Relaxed surfaces of Na5B2H8C12In (P21/m)

Miller indices refer to the conventional cell with roughly a = 7.4 Å, b = 4.3 Å, c = 19.9 Å, beta = 92.6°. A slab's termination, or an adsorbate's site, needn't be the most stable one. Unless it was free, the lattice is the bulk crystal's, which may come from another functional.

A (11-1) slab (12 B, 72 C, 48 H, 6 In and 30 Na atoms), relaxed in r2SCAN+rVV10 with the first 60 atoms held:
168
Lattice="8.5796 0 0 -3.0954 20.3345 0 0 0 25.8768" pbc="T T F"
Na 1.066 0.288 11.101
Na 5.359 0.293 11.102
Na 3.191 8.058 11.117
Na 0.139 12.857 11.085
H 6.508 2.363 11.448
H 2.22 2.344 11.452
H -0.088 2.352 11.451
H 4.203 2.35 11.453
C 0.351 5.741 11.498
C 1.782 5.716 11.498
C 4.644 5.734 11.5
C 6.077 5.76 11.493
Na 4.773 11.811 11.452
C 5.117 15.348 11.93
C -0.602 15.395 11.928
C 0.832 15.393 11.926
C 3.687 15.351 11.933
B 3.212 2.024 12.084
B 7.496 2.031 12.079
H 3.215 0.818 12.276
H 7.492 0.825 12.267
In 1.969 10.565 12.519
C -0.365 5.934 12.719
C 2.494 5.909 12.728
C 3.927 5.927 12.723
C 6.786 5.952 12.72
H -2.033 18.878 12.728
H 2.259 18.876 12.729
Na 0.118 17.803 12.805
Na 4.398 17.778 12.803
H 3.209 2.618 13.149
H 7.497 2.62 13.148
Na 1.058 3.694 13.072
Na 5.358 3.718 13.074
C -1.318 15.588 13.149
C 2.97 15.545 13.156
C 1.542 15.563 13.158
C 5.828 15.569 13.154
In -0.792 10.932 13.357
H 1.056 0.344 13.6
H 5.36 0.337 13.609
B -2.036 19.473 13.793
B 2.259 19.465 13.797
C 1.779 6.102 13.949
C 4.639 6.148 13.947
C 6.069 6.145 13.944
C 0.344 6.104 13.95
Na 4.983 9.686 14.425
C 3.679 15.736 14.383
C -0.605 15.78 14.378
C 0.826 15.756 14.379
C 5.112 15.763 14.377
H 1.265 19.145 14.426
H 3.248 19.134 14.429
H 5.553 19.146 14.424
H -1.044 19.152 14.425
Na 3.205 0.874 14.776
Na 7.492 0.868 14.775
Na 1.037 8.639 14.792
Na -2.015 13.438 14.759
H 1.963 0.922 7.306
H 5.523 1.548 7.307
Na 3.293 2.667 7.275
H 0.091 1.53 7.489
Na 0.214 12.792 7.478
Na 4.295 12.831 7.525
Na 4.246 20.162 7.649
C 2.566 4.973 7.925
C 3.865 4.971 7.927
C -0.436 5.101 7.911
C 6.866 5.077 7.921
B 1.046 1.044 8.092
C -1.367 14.58 8.321
C 5.885 14.601 8.32
C 1.598 14.722 8.299
C 2.92 14.748 8.3
H 2.1 20.159 8.296
B 5.304 1.046 8.4
H -2.297 20.255 8.517
H 4.315 1.482 8.94
Na -1.967 17.098 8.901
Na 2.119 17.19 8.946
H 4.344 18.207 8.885
H 1.345 1.775 9.031
In 4.924 9.9 9.028
H 0.056 18.271 8.955
H 6.27 1.269 9.128
Na 7.723 2.934 9.094
C 0.371 5.33 9.061
C 1.782 5.284 9.068
C 4.648 5.272 9.074
C 6.058 5.306 9.068
C -0.599 14.919 9.494
C 5.114 14.924 9.495
C 0.823 14.962 9.487
C 3.696 14.972 9.489
In 2.288 10.808 9.58
B 4.372 18.618 10.052
B 0.04 18.691 10.11
H 4.409 19.834 10.061
H -0.016 19.9 10.068
C 2.498 5.499 10.28
C 3.931 5.498 10.282
C -0.36 5.557 10.27
C 6.787 5.554 10.271
Na -0.659 9.442 10.274
H 3.373 18.232 10.633
H 5.361 18.173 10.602
C 5.834 15.133 10.711
C -1.321 15.151 10.709
C 1.55 15.186 10.703
C 2.974 15.17 10.705
H -0.918 18.225 10.708
H 1.062 18.339 10.689
H 0.114 3.158 15.188
H 2.094 3.272 15.168
H 6.383 3.264 15.243
C -0.373 6.31 15.174
C 2.497 6.345 15.167
C 6.782 6.326 15.172
C 3.922 6.364 15.166
H 4.395 3.323 15.275
Na 1.835 12.054 15.603
C 1.536 15.94 15.606
C 2.969 15.942 15.606
C -1.322 15.998 15.597
C 5.825 15.998 15.595
H 1.192 1.596 15.808
H 5.347 1.663 15.815
B 1.136 2.806 15.767
B 5.384 2.878 15.825
In -1.111 10.688 16.297
C 0.353 6.534 16.39
C 6.06 6.525 16.388
C 1.776 6.577 16.383
C 4.642 6.572 16.382
H 3.486 20.228 16.749
In 4.832 11.596 16.849
C -0.606 16.212 16.808
C 0.805 16.166 16.816
C 3.698 16.19 16.809
C 5.108 16.224 16.803
Na 2.033 18.562 16.783
H -0.168 19.722 16.846
H 1.12 3.226 16.922
Na 7.637 4.307 16.931
H 5.441 20.014 16.937
H 5.412 3.289 16.992
Na 3.144 4.398 16.976
H 3.473 1.241 17.36
B 7.547 0.116 17.477
H 7.656 1.338 17.581
C 6.836 6.748 17.577
C -0.422 6.774 17.578
C 2.543 6.917 17.556
C 3.871 6.895 17.556
B 3.226 0.118 17.785
C 5.891 16.525 17.95
C 1.612 16.395 17.966
C 2.89 16.42 17.956
C -1.39 16.524 17.952
Na 5.51 1.335 18.227
Na 0.962 8.704 18.399
Na 5.461 8.665 18.352
H 1.086 19.967 18.388
H 2.308 0.24 18.571
Na -2.116 18.829 18.601
H 4.233 19.949 18.57

A (110) slab (12 B, 72 C, 48 H, 6 In and 30 Na atoms), relaxed in r2SCAN+rVV10 with the first 67 atoms held:
168
Lattice="8.5796 0 0 -0.9415 20.0924 0 0 0 25.8342" pbc="T T F"
In 4.123 9.892 10.684
C 1.552 14.749 10.986
C 2.986 14.747 10.984
C 5.841 14.705 10.983
C 7.271 14.703 10.98
Na 0.125 20.039 11.129
Na 4.418 20.045 11.131
C 2.498 5.244 11.275
C 3.933 5.243 11.273
C 6.793 5.289 11.28
C 8.223 5.286 11.277
In 1.361 10.1 11.575
H 6.508 1.923 11.85
H -0.088 1.912 11.851
H 2.22 1.905 11.85
H 4.203 1.91 11.852
C -0.597 14.696 12.223
C 0.836 14.715 12.222
C 3.696 14.689 12.226
C 5.124 14.672 12.221
Na 6.552 16.932 12.282
Na 2.272 16.956 12.289
H 3.215 0.253 12.382
H 7.492 0.262 12.374
B 3.212 1.474 12.413
B 7.496 1.482 12.41
Na 7.137 8.679 12.397
H 0.121 18.027 12.41
H 4.413 18.025 12.411
C 0.351 5.235 12.517
C 1.782 5.211 12.513
C 4.644 5.228 12.518
C 6.077 5.255 12.516
Na 3.191 7.583 12.567
Na 0.139 12.307 13.412
C 5.833 14.636 13.463
C 1.549 14.68 13.466
C 2.98 14.655 13.462
C 7.266 14.663 13.461
H 3.209 1.863 13.569
H 7.497 1.865 13.568
Na 4.773 11.211 13.582
B 0.118 18.417 13.566
B 4.413 18.409 13.569
H 0.115 19.638 13.597
H 4.418 19.629 13.604
Na 1.058 2.935 13.69
Na 5.358 2.958 13.696
C 2.494 5.175 13.757
C 3.927 5.194 13.755
C 6.786 5.219 13.757
C 8.214 5.202 13.753
H 1.11 17.986 14.128
H 3.419 17.979 14.128
H 5.402 17.967 14.129
H 7.707 17.981 14.126
In 1.969 9.791 14.403
C -0.602 14.648 14.705
C 0.832 14.646 14.703
C 3.687 14.604 14.702
C 5.117 14.602 14.699
Na 2.264 19.944 14.85
Na 6.551 19.938 14.848
C 0.344 5.143 14.994
C 1.779 5.142 14.992
C 4.639 5.188 14.999
C 6.069 5.185 14.996
Na 0.14 15.689 6.87
Na 3.182 0.171 7.616
Na 7.532 0.17 7.628
C 4.711 6.137 7.735
C 6.008 6.149 7.737
C 0.418 6.288 7.773
C 1.729 6.275 7.77
H 4.383 2.145 7.917
H 6.334 2.146 7.92
Na 3.321 8.233 7.881
Na 7.379 8.269 7.948
H 0.094 2.115 7.986
H 2.039 2.114 7.984
Na 4.385 16.72 8.202
Na 4.539 12.585 8.348
H 5.358 0.443 8.356
H 1.067 0.438 8.529
B 5.358 1.665 8.464
Na 0.18 12.518 8.527
C 1.606 14.659 8.532
C 2.946 14.659 8.539
C 5.888 14.737 8.54
C 7.223 14.708 8.532
H 2.409 18.222 8.532
H 6.392 18.227 8.536
B 1.067 1.665 8.561
C 3.921 5.703 8.845
C 6.801 5.727 8.85
C 2.502 5.745 8.853
C 8.221 5.768 8.857
H 5.357 1.936 9.662
H 1.068 2.014 9.735
Na 3.226 3.089 9.733
Na 7.49 3.113 9.738
C -0.593 14.732 9.749
B 2.345 18.521 9.727
B 6.483 18.522 9.73
C 0.842 14.738 9.751
C 3.698 14.734 9.758
C 5.13 14.74 9.757
H 2.371 19.746 9.856
H 6.462 19.747 9.865
C 1.786 5.436 10.05
C 4.646 5.411 10.043
C 6.078 5.43 10.047
C 0.356 5.453 10.052
In 6.752 10.739 10.176
H 1.305 18.077 10.172
H 7.531 18.074 10.153
H 3.305 18.04 10.301
H 5.533 18.04 10.32
In 7.598 9.849 15.527
H 0.069 2.217 15.682
H 2.055 2.22 15.679
H 4.361 2.237 15.679
H 6.348 2.222 15.682
H 1.065 0.497 15.837
H 5.342 0.505 15.808
In 4.885 9.083 15.826
C 1.545 14.428 15.917
C 2.973 14.413 15.915
C 5.833 14.439 15.919
C 7.264 14.456 15.923
B 1.064 1.67 16.139
B 5.349 1.673 16.131
C 2.494 5.144 16.224
C 3.92 5.146 16.225
C 6.785 5.136 16.22
C 8.208 5.14 16.221
H 2.252 17.211 16.341
H 6.56 17.234 16.344
H 1.27 18.848 16.912
H 3.254 18.844 16.891
H 5.559 18.863 16.907
H 7.545 18.866 16.923
C 0.829 14.13 17.113
C 3.69 14.111 17.108
C -0.593 14.17 17.12
C 5.111 14.152 17.115
B 2.262 18.177 17.101
B 6.552 18.195 17.11
H 5.348 1.748 17.355
H 1.065 1.763 17.363
C 4.694 5.099 17.436
C 6.015 5.092 17.431
C 0.398 5.155 17.432
C 1.719 5.156 17.435
Na 0.113 16.895 17.42
Na 4.411 16.883 17.37
Na 3.202 2.969 17.634
Na 7.503 2.968 17.641
Na 7.348 7.247 17.687
Na 3.267 7.082 17.972
Na 4.547 11.633 18.026
Na 0.021 11.683 18.183
C 2.912 13.638 18.212
C 1.605 13.65 18.216
C 5.901 13.77 18.244
C 7.199 13.777 18.246
H 2.275 17.78 18.265
H 6.542 17.79 18.272

A (10-1) slab (8 B, 48 C, 32 H, 4 In and 20 Na atoms), relaxed in r2SCAN+rVV10 with the first 40 atoms held:
112
Lattice="4.2988 0 0 0 21.0611 0 0 0 29.0143" pbc="T T F"
H 2.232 1.129 12.211
H 4.216 1.129 12.211
H 3.224 20.454 12.258
B 3.224 0.556 12.629
C 2.509 4.511 12.575
C 3.939 4.511 12.575
C 0.359 14.316 12.929
C 1.79 14.316 12.929
B 1.075 18.271 12.876
H 1.075 19.434 13.247
H 0.083 17.698 13.294
H 2.067 17.698 13.294
H 3.224 0.607 13.847
C 0.361 4.12 13.752
C 1.789 4.12 13.752
Na 3.224 10.412 13.847
C 2.51 13.917 14.102
C 3.938 13.917 14.102
Na 1.075 1.608 14.265
Na 3.224 6.377 14.491
Na 3.224 19.382 14.523
Na 1.075 16.076 14.784
C 2.509 3.749 14.935
C 3.939 3.749 14.935
H 3.224 17.085 15.19
In 1.075 8.479 15.33
C 0.359 13.548 15.282
C 1.791 13.548 15.282
H 0.082 0.013 15.754
H 2.067 0.013 15.754
H 1.075 19.34 15.816
C 0.36 3.4 16.122
C 1.789 3.4 16.122
B 1.075 20.506 16.178
B 3.224 17.148 16.408
C 2.51 13.193 16.464
C 3.939 13.193 16.464
H 2.232 16.579 16.831
H 4.217 16.579 16.831
H 3.224 18.314 16.77
Na 3.224 8.503 6.77
Na 1.075 17.943 7.669
H 3.224 19.128 7.931
C 0.418 15.574 8.194
C 1.732 15.574 8.194
In 1.075 9.744 8.439
Na 1.075 12.925 8.459
H 0.093 2.557 8.64
H 2.056 2.557 8.64
H 1.075 0.838 8.743
B 1.075 2.009 9.091
B 3.224 19.209 9.155
C 2.515 15.231 9.34
C 3.933 15.231 9.34
C 2.52 8.207 9.364
C 3.928 8.207 9.364
H 3.224 20.382 9.477
H 2.231 18.651 9.605
H 4.218 18.651 9.605
C 0.351 7.125 9.968
C 1.798 7.125 9.968
H 1.075 2.08 10.334
Na 3.224 2.913 10.428
In 3.224 10.522 10.499
C 0.359 14.939 10.546
C 1.791 14.939 10.546
Na 1.075 20.721 10.614
C 2.504 6.125 10.702
C 3.944 6.125 10.702
Na 3.224 17.267 11.15
C 0.359 5.234 11.562
C 1.791 5.234 11.562
C 2.509 14.643 11.747
C 3.94 14.643 11.747
H 1.075 18.237 11.656
Na 1.075 8.566 12.004
C 2.51 3.04 17.3
C 3.939 3.04 17.3
In 3.224 7.843 17.253
H 1.075 20.55 17.403
C 0.359 12.799 17.631
C 1.791 12.799 17.631
Na 1.075 5.574 17.914
Na 3.224 0.265 18.007
Na 1.075 18.173 18.149
Na 1.075 9.931 18.158
C 0.357 2.645 18.476
C 1.793 2.645 18.476
Na 3.224 14.944 18.493
C 2.506 12.305 18.771
C 3.942 12.305 18.771
H 1.075 15.929 18.884
H 3.224 17.939 19.373
H 2.228 19.684 19.43
H 4.22 19.684 19.43
C 2.511 2.164 19.618
C 3.937 2.164 19.618
C 0.365 11.679 19.843
C 1.785 11.679 19.843
B 3.224 19.088 19.801
B 1.075 15.844 20.112
H 0.101 15.219 20.483
H 2.049 15.219 20.483
C 0.417 1.541 20.627
C 1.733 1.541 20.627
Na 3.224 8.421 20.618
H 1.075 16.978 20.577
C 2.57 10.843 20.679
C 3.878 10.843 20.679
H 3.224 19.084 21.028
Na 3.224 16.855 21.6
Na 1.075 20.528 21.716

A (10-1) slab (12 B, 72 C, 48 H, 6 In and 30 Na atoms), relaxed in r2SCAN+rVV10 with the first 40 atoms held:
168
Lattice="4.2988 0 0 0 21.0611 0 0 0 36.0951" pbc="T T F"
H 0.082 0.013 15.754
H 2.067 0.013 15.754
H 1.075 19.34 15.816
C 0.36 3.4 16.122
C 1.789 3.4 16.122
B 1.075 20.506 16.178
B 3.224 17.148 16.408
C 2.51 13.193 16.464
C 3.939 13.193 16.464
H 2.232 16.579 16.831
H 4.217 16.579 16.831
H 3.224 18.314 16.77
C 2.508 3.045 17.304
C 3.94 3.045 17.304
In 3.224 8.114 17.256
H 1.075 20.569 17.395
C 0.36 12.844 17.651
C 1.79 12.844 17.651
Na 3.224 0.517 17.802
Na 1.075 10.216 18.095
Na 1.075 18.272 18.062
Na 3.224 14.985 18.32
C 0.36 2.675 18.483
C 1.789 2.675 18.483
Na 1.075 6.181 18.739
H 1.075 15.985 18.739
C 2.51 12.473 18.834
C 3.938 12.473 18.834
H 3.224 18.22 19.338
H 2.232 19.956 19.292
H 4.216 19.956 19.292
C 2.509 2.277 19.656
C 3.939 2.277 19.656
B 3.224 19.383 19.709
C 0.359 12.082 20.01
C 1.79 12.082 20.01
B 1.075 16.037 19.957
H 1.075 17.2 20.328
H 0.083 15.463 20.375
H 2.067 15.463 20.375
Na 3.224 9.062 7.09
Na 1.075 18.271 7.581
H 3.224 19.529 7.776
Na 1.075 13.353 8.417
C 0.412 16.024 8.354
C 1.738 16.024 8.354
H 1.075 1.545 8.612
H 0.096 3.259 8.67
H 2.053 3.259 8.67
In 1.075 10.285 8.795
B 3.224 19.715 8.988
B 1.075 2.673 9.077
H 3.224 20.911 9.213
C 2.513 15.458 9.42
C 3.935 15.458 9.42
H 2.232 19.194 9.487
H 4.216 19.194 9.487
C 2.521 8.738 9.671
C 3.927 8.738 9.671
Na 1.075 0.157 10.29
H 1.075 2.627 10.324
C 0.351 7.654 10.275
C 1.799 7.654 10.275
Na 3.224 3.579 10.43
C 0.359 15.019 10.581
C 1.79 15.019 10.581
Na 3.224 17.556 10.831
In 3.224 11.126 10.851
C 2.505 6.641 10.984
C 3.944 6.641 10.984
H 1.075 18.35 11.519
C 2.511 14.616 11.749
C 3.938 14.616 11.749
C 0.36 5.704 11.797
C 1.789 5.704 11.797
H 3.224 20.583 12.038
H 2.24 1.272 12.093
H 4.208 1.272 12.093
Na 1.075 9.178 12.271
B 3.224 0.662 12.475
C 2.511 4.881 12.723
C 3.937 4.881 12.723
B 1.075 18.243 12.735
C 0.361 14.234 12.913
C 1.789 14.234 12.913
H 0.079 17.624 13.088
H 2.07 17.624 13.088
H 1.075 19.363 13.223
H 3.224 0.639 13.707
C 0.365 4.252 13.798
C 1.784 4.252 13.798
Na 1.075 1.601 14.068
C 2.511 13.878 14.094
C 3.937 13.878 14.094
Na 3.224 19.428 14.293
Na 3.224 11.012 14.519
Na 3.224 6.536 14.595
Na 1.075 16.153 14.68
C 2.51 3.779 14.943
C 3.938 3.779 14.943
H 3.224 17.098 15.186
C 0.361 13.537 15.28
C 1.788 13.537 15.28
In 1.075 8.7 15.356
C 0.363 1.893 20.828
C 1.786 1.893 20.828
Na 3.224 8.211 20.877
H 3.224 19.418 20.939
C 2.511 11.676 21.178
C 3.937 11.676 21.178
Na 3.224 4.194 21.295
Na 1.075 20.328 21.535
Na 3.224 17.112 21.783
Na 1.075 13.859 21.914
C 2.513 1.563 22.016
C 3.935 1.563 22.016
In 1.075 6.191 22.193
C 0.362 11.282 22.348
C 1.787 11.282 22.348
H 3.224 14.765 22.401
H 1.075 16.968 22.943
C 0.361 1.246 23.21
C 1.789 1.246 23.21
H 0.077 18.703 23.16
H 2.072 18.703 23.16
C 2.511 10.876 23.513
C 3.937 10.876 23.513
B 1.075 18.071 23.48
B 3.224 14.707 23.626
H 2.238 14.086 23.99
H 4.211 14.086 23.99
In 3.224 5.58 24.109
H 3.224 15.835 24.092
C 2.511 0.871 24.383
C 3.937 0.871 24.383
C 0.361 10.43 24.661
C 1.789 10.43 24.661
H 1.075 17.926 24.698
Na 1.075 3.406 24.902
Na 1.075 7.645 25.003
Na 1.075 15.538 25.411
C 0.356 0.391 25.522
C 1.794 0.391 25.522
Na 3.224 12.49 25.678
Na 3.224 18.596 25.748
C 2.507 9.902 25.79
C 3.941 9.902 25.79
H 1.075 13.368 26.164
C 2.508 20.829 26.587
C 3.94 20.829 26.587
H 3.224 15.101 26.705
H 2.229 16.839 26.794
H 4.219 16.839 26.794
C 0.366 9.27 26.855
C 1.783 9.27 26.855
B 3.224 16.236 27.158
B 1.075 13.161 27.38
C 0.407 19.98 27.446
C 1.743 19.98 27.446
Na 3.224 6.033 27.498
C 2.572 8.454 27.713
C 3.876 8.454 27.713
H 0.101 12.498 27.679
H 2.048 12.498 27.679
H 1.075 14.243 27.951
H 3.224 16.227 28.382
Na 1.075 18.073 28.764
Na 3.224 14.012 28.938

A (011) slab (12 B, 72 C, 48 H, 6 In and 30 Na atoms), relaxed in r2SCAN+rVV10 with the first 60 atoms held:
168
Lattice="7.425 0 0 -1.0879 20.5399 0 0 0 27.3573" pbc="T T F"
H 4.905 1.503 11.54
Na -0.476 16.856 11.614
H 1.19 1.47 11.702
Na 4.309 7.275 11.761
C 0.762 14.519 11.845
C 3.242 14.536 11.848
C 5.713 14.495 11.84
H 3.15 17.935 11.845
B 2.003 18.341 11.932
C 0.624 4.846 11.973
C 3.095 4.805 11.964
C 5.575 4.822 11.967
H 1.999 19.535 12.187
In 2.195 9.708 12.282
Na 4.483 19.868 12.258
H -0.478 20.203 12.33
Na 6.138 10.848 12.526
C -0.476 14.342 12.543
C 4.479 14.361 12.547
B 0.615 0.857 12.586
C 2.002 14.387 12.553
H 6.898 1.274 12.675
C 1.858 4.678 12.673
C 4.335 4.653 12.668
C 6.813 4.698 12.677
H 1.432 17.722 12.813
Na 3.09 2.311 12.897
H 5.147 17.686 12.974
H 1.19 1.055 13.643
Na 3.247 16.429 13.72
H 4.905 1.019 13.804
C -0.476 14.043 13.94
C 2.002 14.088 13.949
C 4.479 14.062 13.944
H -0.561 17.467 13.942
B 5.722 17.883 14.032
C 1.858 4.379 14.07
C 4.335 4.354 14.064
C 6.813 4.399 14.074
Na 0.199 7.892 14.091
In 4.142 9.032 14.335
H 5.728 19.077 14.287
Na 0.767 19.413 14.359
H 3.25 19.745 14.43
C 0.762 13.919 14.65
C 5.713 13.895 14.644
B 4.334 0.399 14.686
C 3.242 13.936 14.653
H 3.188 0.806 14.773
C 0.624 4.246 14.777
C 3.095 4.205 14.769
C 5.575 4.221 14.772
Na 2.028 11.465 14.856
H 5.147 17.27 14.915
Na 6.813 1.885 15.004
H 1.432 17.237 15.077
H 4.905 0.603 15.744
Na -0.476 15.956 15.817
H 1.19 0.571 15.906
Na 4.309 6.375 15.965
H 3.347 19.126 4.97
Na -0.283 15.53 5.582
Na 4.272 6.344 5.855
B 3.849 19.756 5.857
H 5.009 19.574 6.135
H 4.28 0.026 6.455
Na 4.246 17.101 6.463
Na 1.51 4.021 6.556
H 1.587 1.964 7.28
Na -0.378 7.918 7.263
C 0.775 15.278 7.597
C 3.232 15.347 7.606
C 5.716 15.326 7.593
C 3.084 5.7 7.759
C 0.619 5.834 7.786
C 5.569 5.9 7.801
H 7.121 2.17 7.962
H 0.689 0.414 8.065
B 0.788 1.63 8.14
Na 5.814 0.195 8.224
C -0.469 15.149 8.298
C 2.004 15.176 8.302
C 4.475 15.181 8.301
Na 5.631 12.71 8.437
C 1.853 5.613 8.474
C 4.329 5.626 8.464
C 6.807 5.685 8.485
H 5.061 18.603 8.839
H 1.24 1.957 9.231
H 4.928 1.967 9.574
H -0.537 18.392 9.597
In 3.752 9.91 9.673
C -0.474 14.883 9.733
C 2.005 14.938 9.74
C 4.476 14.901 9.737
In 0.73 9.761 9.762
B 5.753 18.775 9.832
C 1.858 5.3 9.89
C 4.33 5.284 9.878
C 6.808 5.315 9.89
H 5.773 19.967 10.149
Na 0.773 20.283 10.116
H 4.293 0.161 10.186
C 0.767 14.788 10.435
C 3.241 14.811 10.441
C 5.711 14.756 10.432
B 4.337 1.357 10.457
H 3.217 1.825 10.524
Na 6.893 2.634 10.482
Na 2.06 12.477 10.46
C 3.093 5.12 10.568
C 5.57 5.137 10.57
C 0.623 5.158 10.578
H 5.253 18.14 10.746
H 1.46 18.127 10.861
H 3.243 16.945 15.89
C 0.758 13.476 16.015
C 3.235 13.515 16.016
C 5.717 13.451 15.994
B 2.079 17.222 16.121
C 0.623 3.911 16.169
C 3.094 3.876 16.163
C 5.572 3.904 16.171
H -0.481 19.253 16.353
C 4.476 13.232 16.641
C -0.479 13.166 16.653
C 1.998 13.237 16.676
H 1.995 18.313 16.659
Na 4.672 18.643 16.732
B -0.513 20.413 16.716
H 6.846 0.267 16.783
C 1.856 3.697 16.846
C 4.332 3.692 16.849
In 2.684 9.037 16.838
H 1.641 16.33 16.822
C 6.813 3.714 16.856
H 5.381 16.392 17.574
Na 3.113 0.719 17.729
H -0.028 20.477 17.834
C -0.471 12.482 17.941
C 1.983 12.533 17.946
C 4.476 12.587 17.919
H -0.582 17.635 18.135
C 1.857 3.204 18.211
C 4.333 3.181 18.211
C 6.806 3.155 18.198
H -0.326 15.64 18.25
H 3.82 20.051 18.254
B 6.307 16.567 18.378
C 5.691 12.143 18.517
C 0.764 12.141 18.556
C 3.243 12.24 18.555
C 5.567 2.804 18.833
H 3.71 18.148 18.84
C 0.616 2.854 18.855
C 3.097 2.931 18.881
Na 0 9.94 18.907
Na 1.647 17.005 18.965
In 4.277 10.348 19.11
Na 4.539 14.783 19.222
B 3.449 19.297 19.158
H 2.24 19.441 19.316
Na 6.593 0.767 19.455
H 5.862 16.592 19.511
H 2.588 15.304 20.084
H 4.04 19.579 20.186
Na 1.792 13.295 20.39
Na 1.953 2.563 20.866
